Relaxed structures: C2/m Ga2O3(100) on I-42d CdSnP2(100)

4 cells of Ga2O3(100) on 1 of CdSnP2(100), with [010] along [010]; the film is strained by −0.4% and −2.8% in the plane and +2.0% along its normal. The learned potential PET-MAD placed the film on the substrate, for up to three pairs of terminations. DFT then relaxed up to 6 Å on each side of the interface, with the rest of the substrate held and the rest of the film rigid, and the same atoms of each slab alone.

The strained slab of C2/m Ga2O3(100) alone (64 Ga and 96 O atoms), relaxed in r2SCAN+rVV10:
160
Lattice="5.9115 0 0 0 11.5636 0 0 0 35.84" pbc="T T F"
O 0.214 0.586 6.773
O 3.169 0.585 6.773
O 0.214 3.11 6.795
O 3.169 3.111 6.795
O 0.214 6.367 6.773
O 3.169 6.368 6.773
O 0.214 8.892 6.795
O 3.17 8.891 6.795
Ga 1.692 1.845 7.049
Ga 4.647 1.845 7.049
Ga 1.691 7.627 7.048
Ga 4.648 7.627 7.048
Ga 0.214 4.744 7.684
Ga 3.17 4.745 7.684
Ga 0.214 10.527 7.684
Ga 3.17 10.526 7.684
O 1.692 4.757 8.783
O 4.647 4.757 8.783
O 1.692 10.538 8.783
O 4.648 10.538 8.783
O 1.692 1.817 8.944
O 4.647 1.817 8.944
O 1.692 7.599 8.944
O 4.647 7.599 8.944
Ga 0.214 1.852 10
Ga 3.17 1.852 9.999
Ga 0.214 7.634 9.999
Ga 3.17 7.634 9.999
Ga 1.692 4.661 10.743
Ga 4.648 4.661 10.743
Ga 1.692 10.443 10.743
Ga 4.647 10.442 10.743
O 0.214 0.263 10.948
O 3.17 0.263 10.948
O 0.214 3.447 10.867
O 3.17 3.448 10.866
O 0.214 6.045 10.948
O 3.17 6.045 10.948
O 0.214 9.23 10.866
O 3.17 9.229 10.866
O 1.691 4.857 12.782
O 4.647 4.857 12.782
O 1.691 10.639 12.782
O 4.647 10.639 12.782
O 1.692 1.716 12.882
O 4.648 1.716 12.882
O 1.692 7.498 12.882
O 4.648 7.498 12.882
Ga 0.214 0.491 12.96
Ga 3.17 0.491 12.96
Ga 0.214 6.272 12.96
Ga 3.17 6.272 12.96
Ga 1.69 3.3 13.802
Ga 4.646 3.3 13.802
Ga 1.69 9.082 13.802
Ga 4.646 9.082 13.802
O 0.212 0.348 14.902
O 3.168 0.348 14.902
O 0.212 3.335 14.881
O 3.168 3.335 14.881
O 0.212 6.13 14.902
O 3.168 6.13 14.902
O 0.212 9.117 14.881
O 3.168 9.117 14.881
Ga 1.69 0.382 15.982
Ga 4.646 0.382 15.982
Ga 1.69 6.164 15.982
Ga 4.646 6.164 15.982
Ga 0.211 3.191 16.823
Ga 3.166 3.191 16.823
Ga 0.211 8.973 16.823
Ga 3.166 8.973 16.823
O 1.688 1.967 16.9
O 4.644 1.967 16.9
O 1.688 7.748 16.9
O 4.644 7.748 16.9
O 1.689 4.606 17.001
O 4.644 4.606 17.001
O 1.689 10.388 17.001
O 4.644 10.388 17.001
O 0.213 3.406 18.842
O 3.169 3.406 18.842
O 0.213 9.188 18.842
O 3.169 9.188 18.842
O 0.214 0.265 18.942
O 3.17 0.265 18.942
O 0.214 6.046 18.942
O 3.17 6.046 18.942
Ga 1.692 4.821 19.02
Ga 4.648 4.821 19.02
Ga 1.692 10.603 19.02
Ga 4.648 10.603 19.02
Ga 0.212 1.848 19.861
Ga 3.168 1.848 19.861
Ga 0.212 7.63 19.861
Ga 3.168 7.63 19.861
O 1.69 1.884 20.941
O 4.646 1.884 20.941
O 1.69 7.666 20.941
O 4.646 7.666 20.941
O 1.69 4.678 20.962
O 4.646 4.678 20.962
O 1.69 10.46 20.962
O 4.646 10.46 20.962
Ga 0.212 4.712 22.042
Ga 3.168 4.712 22.042
Ga 0.212 10.494 22.042
Ga 3.168 10.494 22.042
Ga 1.688 1.74 22.883
Ga 4.644 1.74 22.883
Ga 1.688 7.522 22.883
Ga 4.644 7.522 22.883
O 0.21 0.515 22.96
O 3.166 0.515 22.96
O 0.21 6.297 22.96
O 3.166 6.297 22.96
O 0.211 3.155 23.061
O 3.167 3.155 23.061
O 0.211 8.937 23.061
O 3.167 8.937 23.061
O 1.691 1.966 24.892
O 4.647 1.966 24.892
O 1.691 7.748 24.892
O 4.647 7.748 24.892
O 1.691 4.563 24.966
O 4.647 4.563 24.966
O 1.691 10.345 24.966
O 4.647 10.345 24.966
Ga 0.213 3.35 25.106
Ga 3.168 3.35 25.106
Ga 0.213 9.132 25.106
Ga 3.168 9.132 25.106
Ga 1.691 0.377 25.836
Ga 4.646 0.377 25.836
Ga 1.691 6.159 25.836
Ga 4.646 6.159 25.836
O 0.213 0.414 26.894
O 3.168 0.414 26.894
O 0.213 6.195 26.894
O 3.168 6.195 26.894
O 0.212 3.255 27.065
O 3.167 3.255 27.065
O 0.212 9.037 27.065
O 3.167 9.037 27.065
Ga 1.689 3.266 28.168
Ga 4.645 3.266 28.168
Ga 1.689 9.048 28.168
Ga 4.645 9.048 28.168
Ga 0.21 0.384 28.79
Ga 3.166 0.384 28.79
Ga 0.21 6.166 28.79
Ga 3.166 6.166 28.79
O 1.689 1.642 29.078
O 4.644 1.642 29.078
O 1.688 4.903 29.057
O 4.644 4.903 29.057
O 1.689 7.424 29.078
O 4.644 7.424 29.078
O 1.688 10.685 29.057
O 4.644 10.685 29.057
